Relaxed structures from a DFT study of an interstitial O2 molecule in amorphous Ga-Zn oxide (Ga:Zn = 2:1)

They can include metastable forms and reference structures, such as a clean host or a free molecule. Learned potentials proposed many of the starting structures, and made any amorphous part.

A periodic cell (Ga48O98Zn24, charge -2), relaxed in HSE06:
170
Lattice="12.9388 0 0 0 12.9388 0 0 0 12.9388" pbc="T T T"
O 3.881 5.31 0.045
O 7.483 1.239 0.162
Zn 0.555 2.845 0.15
Zn 10.267 3.337 0.152
Ga 5.508 4.459 0.221
O 4.348 8.23 0.237
O 1.326 8.755 0.151
O 8.993 4.766 0.428
Ga 9.186 0.791 0.605
O 6.991 9.285 0.838
Ga 5.214 9.746 0.783
Ga 1.037 7.215 1.126
O 11.767 10.098 1.074
O 6.14 5.923 1.152
Ga 10.155 6.043 1.173
Ga 4.393 6.741 1.318
O 5.395 3.05 1.365
Ga 6.304 1.489 1.517
O 9.799 7.772 1.641
Ga 10.481 11.47 1.613
O 1.739 12.217 1.629
O 5.013 0.228 1.724
O 10.238 1.975 1.671
O 0.484 2.451 2.028
O 2.599 6.954 2.054
O 8.886 12.524 2.108
Zn 8.268 8.822 2.232
Ga 11.889 1.466 2.316
O 12.552 7.396 2.256
Ga 11.281 8.763 2.309
O 10.795 4.928 2.431
O 11.87 12.544 2.375
O 4.654 10.047 2.483
O 9.782 10.124 2.714
Zn 2.891 10.739 2.707
O 2.952 4.096 2.897
Zn 6.623 5.558 3.002
Ga 0.551 11.926 3.013
O 7.2 1.452 3.211
Zn 4.56 3.247 3.201
O 1.086 10.158 3.233
Ga 1.234 3.55 3.283
O 4.823 6.583 3.253
Ga 2.68 5.849 3.517
Ga 7.812 12.623 3.573
O 0.884 5.274 3.708
O 8.3 6.192 3.695
Zn 4.712 12.932 3.668
Ga 9.663 4.96 3.85
Zn 9.717 1.779 3.927
O 7.291 8.954 3.884
Ga 5.769 9.971 3.99
O 11.644 1.817 4.123
O 6.058 4.08 4.089
Zn 12.425 6.502 4.117
O 6.335 11.731 4.126
O 11.615 9.074 4.196
O 3.265 11.854 4.251
O 4.814 1.743 4.635
O 9.014 3.391 4.572
Zn 10.028 10.04 4.603
Ga 6.642 2.501 4.706
Ga 0.452 9.297 4.73
O 0.69 12.73 4.672
O 8.995 0.224 4.898
O 1.33 2.751 4.932
O 10.858 5.79 5.041
Ga 4.803 7.153 5.002
Zn 7.765 7.492 5.052
O 4.758 8.99 5.197
Ga 0.082 1.39 5.26
O 3.169 6.311 5.255
O 0.713 7.602 5.366
Ga 2.239 11.864 5.77
O 6.234 6.703 6.055
O 0.973 10.463 6.064
O 9.193 10.683 6.11
Zn 3.829 1.75 6.322
O 7.238 2.261 6.414
O 9.23 7.931 6.408
Zn 8.973 3.244 6.547
Ga 9.914 6.219 6.497
Ga 1.203 3.562 6.625
Ga 1.927 6.759 6.579
Ga 9.128 12.472 6.582
O 2.266 0.575 6.737
O 8.448 5.103 6.759
O 12.742 2.286 6.909
O 0.658 5.282 7.045
Zn 4.199 9.387 7.026
O 3.639 11.198 6.975
O 2.959 3.339 7.139
Ga 6.81 5.627 7.442
O 2.477 8.354 7.529
Ga 9.278 9.438 7.469
O 10.666 12.762 7.493
Zn 0.917 9.415 7.66
O 7.657 12.635 7.73
O 4.984 0.946 7.802
Ga 6.781 1.359 7.935
O 9.905 2.468 7.983
O 3.059 6.037 8.012
Ga 11.477 1.47 8.116
O 10.725 5.719 8.059
O 5.657 4.423 8.243
Ga 4.221 12.281 8.315
Ga 3.776 4.435 8.382
Ga 12.526 5.954 8.439
O 12.842 7.742 8.439
O 10.759 9.972 8.415
O 12.864 0.109 8.458
Ga 1.624 0.662 8.479
O 4.936 8.293 8.462
O 7.819 9.749 8.501
Ga 11.699 11.635 8.75
O 7.646 6.614 8.812
Ga 3.366 7.567 9.057
Ga 7.309 11.397 9.1
Zn 6.699 8.253 9.151
O 0.188 10.353 9.174
Ga 9.372 6.136 9.32
O 5.456 11.319 9.322
O 2.743 12.455 9.407
O 1.713 2.16 9.515
Ga 11.808 8.834 9.492
O 7.33 2.104 9.561
O 11.622 2.052 9.936
Zn 9.432 2.777 9.87
O 10.295 7.618 9.882
Zn 5.908 3.502 10.05
O 12.817 5.14 10.054
O 3.688 4.123 10.206
Zn 1.774 10.958 10.207
Zn 0.202 3.201 10.28
O 9.155 4.679 10.405
O 3.195 9.586 10.396
O 11.017 12.177 10.388
O 2.849 6.885 10.686
O 7.933 12.056 10.652
Ga 4.873 10.268 10.75
O 6.281 9.077 10.894
O 4.755 2.047 10.971
Ga 2.894 2.247 10.961
Zn 7.23 0.847 11.163
O 5.264 0.749 11.315
O 11.874 8.986 11.337
Zn 9.575 11.296 11.35
Ga 11.318 0.789 11.358
O 6.537 4.403 11.649
Ga 2.695 5.231 11.569
Ga 10.229 8.004 11.707
O 9.77 1.797 11.821
O 1.775 3.53 11.782
O 8.363 7.102 11.831
Ga 8.124 5.277 11.855
Ga 12.44 5.514 11.854
Zn 2.833 8.383 11.936
O 0.849 11.309 11.894
O 9.216 9.528 11.969
Ga 7.557 8.742 12.135
O 2.639 0.835 12.249
O 11.978 3.837 12.396
O 11.099 6.567 12.54
O 4.751 11.006 12.454
O 12.704 1.012 12.618
Ga 12.903 9.865 12.587
O 1.078 5.979 12.656
O 10.239 12.333 12.914
Ga 1.219 12.805 12.891
Zn 4.282 12.901 12.883
